Relaxed crystal structures

RuV2O6 (P-1), relaxed in r2SCAN+U:
{"group": "P-1", "cell": {"a": 2.929, "b": 5.182, "c": 14.063, "alpha": 93.08, "beta": 95.86, "gamma": 92.07}, "sites": [["Ru", "2i", 0.2481, 0.2384, 0.0027], ["V", "2i", 0.1462, 0.1992, 0.6555], ["V", "2i", 0.4131, 0.288, 0.327], ["O", "2i", 0.0768, 0.8566, 0.5991], ["O", "2i", 0.1723, 0.5498, 0.734], ["O", "2i", 0.2225, 0.9039, 0.9201], ["O", "2i", 0.2777, 0.5904, 0.068], ["O", "2i", 0.3434, 0.9456, 0.2708], ["O", "2i", 0.4383, 0.6384, 0.4051]]}

RuV2O6 (Pnnm), relaxed in r2SCAN+U:
{"group": "Pnnm", "cell": {"a": 13.428, "b": 4.479, "c": 3.026}, "sites": [["Ru", "2a", 0, 0, 0], ["V", "4g", 0.3314, -0.0061, 0], ["O", "4g", 0.1013, 0.3123, 0], ["O", "4g", 0.4316, 0.3024, 0], ["O", "4g", 0.2331, 0.713, 0]]}

RuV2O6 (P21/c), relaxed in r2SCAN+U:
{"group": "P2_1/c", "cell": {"a": 9.06, "b": 4.483, "c": 5.389, "beta": 123.98}, "sites": [["Ru", "2b", 0.5, 0, 0], ["V", "4e", 0.1631, 0.9987, -0.0029], ["O", "4e", 0.0679, 0.2019, 0.2001], ["O", "4e", 0.2621, 0.7034, 0.2953], ["O", "4e", 0.3962, 0.1909, 0.1998]]}

RuV2O6 (P21/c), relaxed in r2SCAN+U:
{"group": "P2_1/c", "cell": {"a": 34.748, "b": 4.476, "c": 5.389, "beta": 119.91}, "sites": [["V", "4e", 0.0414, 0.0103, 0.8033], ["V", "4e", 0.1231, 0.9902, 0.3501], ["V", "4e", 0.2058, 0.0084, 0.9559], ["V", "4e", 0.2874, 0.5042, 0.0124], ["Ru", "4e", 0.3716, -0.0001, 0.1001], ["Ru", "4e", 0.4572, 0.0001, -0.2993], ["O", "4e", 0.0162, 0.2011, 0.4071], ["O", "4e", 0.0654, 0.7986, 0.1547], ["O", "4e", 0.0991, 0.2015, -0.0019], ["O", "4e", 0.1482, 0.7011, 0.2453], ["O", "4e", 0.1807, 0.2983, 0.0596], ["O", "4e", 0.2298, 0.7972, 0.3072], ["O", "4e", 0.2636, 0.2013, 0.1489], ["O", "4e", 0.3124, 0.7038, 0.3923], ["O", "4e", 0.3456, 0.3075, 0.2214], ["O", "4e", 0.3978, 0.8065, 0.4807], ["O", "4e", 0.4308, 0.1935, 0.3181], ["O", "4e", 0.4834, 0.8058, 0.0805]]}

RuV2O6 (Pbcn), relaxed in r2SCAN+U:
{"group": "Pbcn", "cell": {"a": 13.463, "b": 5.442, "c": 4.911}, "sites": [["Ru", "4c", 0, 0.1436, 0.25], ["V", "8d", 0.1684, 0.3426, 0.7361], ["O", "8d", 0.0923, 0.3827, 0.4184], ["O", "8d", 0.0803, 0.1272, 0.9083], ["O", "8d", 0.2561, 0.1345, 0.5885]]}

RuV2O6 (P21), relaxed in r2SCAN+U:
{"group": "P2_1", "cell": {"a": 8.725, "b": 4.568, "c": 5.408, "beta": 122.3}, "sites": [["Ru", "2a", 0.497, 0, 0.75], ["V", "2a", 0.1746, -0.0236, 0.7342], ["V", "2a", 0.8453, -0.0393, 0.7742], ["O", "2a", 0.0716, 0.1874, 0.9482], ["O", "2a", 0.9377, 0.7923, 0.5575], ["O", "2a", 0.3969, 0.2002, 0.9563], ["O", "2a", 0.2524, 0.7821, 0.5386], ["O", "2a", 0.7328, 0.1966, 0.9413], ["O", "2a", 0.6045, 0.804, 0.5488]]}

RuV2O6 (P-1), relaxed in r2SCAN+U:
{"group": "P-1", "cell": {"a": 29.857, "b": 4.486, "c": 5.414, "alpha": 89.26, "beta": 92.94, "gamma": 90.13}, "sites": [["V", "2i", 0.0438, 0.9876, 0.8406], ["V", "2i", 0.0381, 0.4875, 0.3391], ["V", "2i", 0.12, 0.014, 0.2056], ["V", "2i", 0.1257, 0.5143, 0.7073], ["V", "2i", 0.2075, 0.9913, 0.8891], ["V", "2i", 0.202, 0.4901, 0.385], ["V", "2i", 0.2844, 0.0137, 0.255], ["V", "2i", 0.2885, 0.5176, 0.7522], ["Ru", "2i", 0.3711, -0.0008, 0.9495], ["Ru", "2i", 0.3702, 0.5034, 0.4472], ["Ru", "2i", 0.4569, 0.0006, 0.6493], ["Ru", "2i", 0.457, 0.5006, 0.1505], ["O", "2i", 0.0142, 0.2779, 0.6297], ["O", "2i", 0.0675, 0.7308, 0.6462], ["O", "2i", 0.0144, 0.2301, 0.1313], ["O", "2i", 0.0677, 0.7784, 0.1448], ["O", "2i", 0.0963, 0.2709, 0.4001], ["O", "2i", 0.1496, 0.7236, 0.4161], ["O", "2i", 0.0961, 0.2234, 0.9015], ["O", "2i", 0.1494, 0.7717, 0.915], ["O", "2i", 0.178, 0.28, 0.6764], ["O", "2i", 0.231, 0.7333, 0.6923], ["O", "2i", 0.1782, 0.2313, 0.1776], ["O", "2i", 0.2315, 0.7793, 0.1909], ["O", "2i", 0.2603, 0.2712, 0.4473], ["O", "2i", 0.3122, 0.7233, 0.4604], ["O", "2i", 0.26, 0.2267, 0.9476], ["O", "2i", 0.3123, 0.7743, 0.9606], ["O", "2i", 0.3429, 0.2958, 0.728], ["O", "2i", 0.3976, 0.7009, 0.165], ["O", "2i", 0.3434, 0.2024, 0.2293], ["O", "2i", 0.3973, 0.801, 0.6659], ["O", "2i", 0.4297, 0.3031, 0.4365], ["O", "2i", 0.4836, 0.6972, 0.8626], ["O", "2i", 0.43, 0.199, 0.9362], ["O", "2i", 0.4834, 0.8024, 0.3642]]}

RuV2O6 (P21/c), relaxed in r2SCAN+U:
{"group": "P2_1/n", "cell": {"a": 4.467, "b": 4.888, "c": 16.377, "beta": 90.67}, "sites": [["Ru", "4e", 0.0028, 0.2512, 0.6206], ["V", "4e", 0.9965, 0.2915, 0.2865], ["V", "4e", 0.9863, 0.2545, 0.9499], ["O", "4e", 0.2518, 0.0958, 0.2112], ["O", "4e", 0.2742, 0.0781, 0.54], ["O", "4e", 0.2571, 0.0874, 0.8756], ["O", "4e", 0.7302, 0.4326, 0.2086], ["O", "4e", 0.7312, 0.4161, 0.5405], ["O", "4e", 0.7313, 0.3992, 0.8765]]}

RuV2O6 (P21/c), relaxed in r2SCAN+U+rVV10:
{"group": "P2_1/c", "cell": {"a": 9.074, "b": 4.479, "c": 5.389, "beta": 124.11}, "sites": [["Ru", "2b", 0.5, 0, 0], ["V", "4e", 0.1634, 1.0036, -0.013], ["O", "4e", 0.0662, 0.2018, 0.2041], ["O", "4e", 0.2605, 0.7045, 0.3011], ["O", "4e", 0.3951, 0.1888, 0.2002]]}

RuV2O6 (P21), relaxed in r2SCAN+U:
{"group": "P2_1", "cell": {"a": 5.406, "b": 4.596, "c": 14.677, "beta": 96.54}, "sites": [["Ru", "2a", 0.0604, 0, 0.4132], ["Ru", "2a", 0.4393, 0.0099, 0.5874], ["V", "2a", 0.106, 0.0207, 0.9108], ["V", "2a", 0.2197, 0.5071, 0.7464], ["V", "2a", 0.2859, 0.4819, 0.2488], ["V", "2a", 0.3925, 0.9996, 0.0786], ["O", "2a", 0.0394, 0.8107, 0.7997], ["O", "2a", 0.0433, 0.7901, 0.292], ["O", "2a", 0.1201, 0.1917, 0.037], ["O", "2a", 0.1279, 0.1977, 0.5335], ["O", "2a", 0.2155, 0.6853, 0.1343], ["O", "2a", 0.2471, 0.7115, 0.6386], ["O", "2a", 0.2533, 0.3014, 0.3598], ["O", "2a", 0.2818, 0.3049, 0.868], ["O", "2a", 0.3713, 0.8147, 0.466], ["O", "2a", 0.3849, 0.7952, 0.9677], ["O", "2a", 0.4547, 0.2044, 0.199], ["O", "2a", 0.46, 0.2197, 0.7078]]}
